Relaxed surfaces of BCdNaSe3 (Cc)

Miller indices refer to the conventional cell with roughly a = 6.7 Å, b = 11.3 Å, c = 8.5 Å, beta = 117.3°. A slab's termination, or an adsorbate's site, needn't be the most stable one. Unless it was free, the lattice is the bulk crystal's, which may come from another functional.

A (001) slab (4 B, 4 Cd, 4 Na and 12 Se atoms), relaxed in r2SCAN+rVV10 with the first 9 atoms held:
24
Lattice="6.5994 0 0 -3.2188 5.7612 0 0 0 28.4477" pbc="T T F"
Se 3.671 4.443 12.575
Se 0.626 3.141 12.881
B 2.531 2.898 13.08
Cd 5.886 0.982 13.483
Se 3.252 1.172 13.595
Na -1.032 4.433 14.853
Se -0.343 1.229 16.296
Se 3.387 3.697 16.602
B 2.245 5.241 16.801
Na 3.852 0.455 7.716
Se 1.292 0.32 8.83
Se 1.139 3.674 8.826
B 0.28 1.95 9.193
Se 5.05 1.782 9.835
Cd 3.525 3.958 9.933
Na 0.001 5.355 11.138
Se 0.383 5.027 17.314
Cd 2.11 1.508 17.42
Na -1.484 2.78 18.732
Se 2.268 2.039 20.035
Cd 1.138 4.444 20.351
B 1.099 0.477 20.503
Se 5.798 0.806 20.614
Se -1.384 4.518 20.976

A (010) slab (4 B, 4 Cd, 4 Na and 12 Se atoms), relaxed in r2SCAN+rVV10 with the first 12 atoms held:
24
Lattice="6.6798 0 0 -2.9273 7.4425 0 0 0 25.6293" pbc="T T F"
B 3.368 0.077 10.685
Se 2.35 7.015 10.887
Se 4.49 3.599 11.019
Cd 1.95 4.201 11.081
Se 2.244 0.592 12.18
Na -0.452 1.85 12.528
Na -1.915 5.571 13.102
Se 0.78 4.314 13.449
Cd 3.413 0.48 14.548
Se 3.026 7.32 14.611
Se 3.814 3.293 14.743
B 1.905 3.798 14.944
Se 4.365 4.675 7.694
Na 1.232 5.411 7.698
Se 2.841 0.34 8.833
Se 0.43 3.184 9.114
Cd -2.486 6.936 9.069
B -1.407 3.903 9.269
B 0.057 0.181 16.36
Se -1.034 6.905 16.516
Cd -1.022 3.215 16.56
Se 1.377 4.061 16.796
Se 5.829 0.953 17.935
Na 2.695 1.689 17.932

A (001) slab (8 B, 8 Cd, 8 Na and 24 Se atoms), relaxed in r2SCAN+rVV10 with the first 22 atoms held:
48
Lattice="6.5994 0 0 -0.1618 11.5223 0 0 0 29.705" pbc="T T F"
Se 5.307 0.389 12.575
Se 1.926 6.15 12.575
Se 5.656 3.682 12.881
Se 2.275 9.444 12.881
B 4.515 2.138 13.08
B 1.134 7.899 13.08
Cd 1.205 0.144 13.483
Cd 4.424 5.905 13.483
Se 2.656 2.351 13.595
Se 5.874 8.112 13.595
Na 0.992 4.5 14.853
Na 4.211 10.261 14.853
Se 4.459 5.461 16.296
Se 1.078 11.223 16.296
Se 4.794 1.001 16.602
Se 1.414 6.763 16.602
B 0.1 1.245 16.801
B 3.319 7.006 16.801
Cd 3.455 3.161 17.204
Cd 0.074 8.922 17.204
Se 0.821 2.971 17.316
Se 4.04 8.733 17.316
Na 4.937 7.9 7.681
Se 5.965 3.063 8.897
Se 2.855 4.313 8.945
Se 2.473 8.707 8.876
Se 6.058 10.151 8.978
B 4.748 4.527 9.313
B 1.387 10.307 9.254
Cd 4.86 0.814 9.536
Cd 1.504 6.394 9.713
Se 2.279 0.481 9.819
Se 5.477 6.26 9.925
Na 1.292 2.988 10.986
Na 4.461 8.902 11.034
Na 6.264 5.624 18.604
Na 3.083 0.029 18.676
Se 0.669 8.697 19.945
Se 4.009 2.895 19.953
Cd 3.341 8.508 20.01
Cd 0.05 2.564 20.069
B 3.242 4.61 20.522
B -0.122 10.442 20.534
Se 1.248 0.402 20.815
Se 4.359 6.195 20.754
Se 1.342 4.731 20.898
Se 4.595 10.595 20.951
Na 0.117 6.957 22.1

A (11-2) slab (6 B, 6 Cd, 6 Na and 18 Se atoms), relaxed in r2SCAN+rVV10 with the first 14 atoms held:
36
Lattice="6.5994 0 0 1.7373 11.1377 0 0 0 26.1422" pbc="T T F"
Cd 4.586 1.115 11.033
Na 3.137 8.48 11.26
Cd 6.835 5.846 11.785
Se 4.201 5.78 11.995
Se 7.555 10.197 12.07
Se 1.576 3.837 12.78
B 3.481 4.151 12.766
Na 1.154 0.985 12.99
B 6.414 9.181 13.25
Se 4.621 2.665 13.422
Se 4.555 9.684 13.491
Se 7.206 7.542 14.043
Cd 3.105 7.967 14.882
Na 6.517 4.194 15.11
Na 4.223 1.397 7.682
Se 2.061 3.208 7.651
Se 7.219 9.886 7.778
Cd 3.071 9.916 8.507
Se 4.678 7.922 8.786
B 6.586 8.342 8.798
B 1.173 2.31 9.07
Na 3.698 5.108 9.126
Se 5.919 2.811 9.517
Se 1.204 7.056 9.624
Se 2.032 0.787 10.126
Cd 3.582 1.509 15.671
Se 0.89 1.342 15.952
Se 4.399 5.899 16.06
B 1.814 10.751 16.651
Se 6.5 10.651 16.805
Na 6.701 7.813 17.025
B 3.302 4.767 17.171
Se 2.856 9.243 17.238
Se 1.417 5.191 17.528
Cd 6.565 3.062 17.782
Se 3.973 3.092 17.986

A (11-1) slab (4 B, 4 Cd, 4 Na and 12 Se atoms), relaxed in r2SCAN+rVV10 with the first 10 atoms held:
24
Lattice="6.5994 0 0 -1.4815 7.8591 0 0 0 25.591" pbc="T T F"
Cd 1.367 3.847 10.955
B 0.262 7.343 10.978
Se 4.956 7.076 11.144
Se 1.402 6.369 12.278
Na 4.535 4.693 12.725
Se 2.599 2.563 12.866
Na 4.78 0.67 13
B 1.458 2.255 14.392
Se -0.402 2.812 14.356
Cd 0.398 6.49 14.749
Se 5.086 2.306 7.367
Na 1.422 2.311 7.618
Se 2.856 4.448 8.835
B 4.485 3.364 8.913
Se 2.486 0.288 9.408
Cd 5.104 0.559 9.408
Se 5.452 3.127 10.642
Se 4.386 6.51 15.016
Se 2.108 1.253 15.966
Cd 4.343 2.494 16.141
B 3.649 5.517 16.525
Se 1.747 5.705 16.855
Na 0.698 3.284 17.509
Se 4.597 4.395 17.877
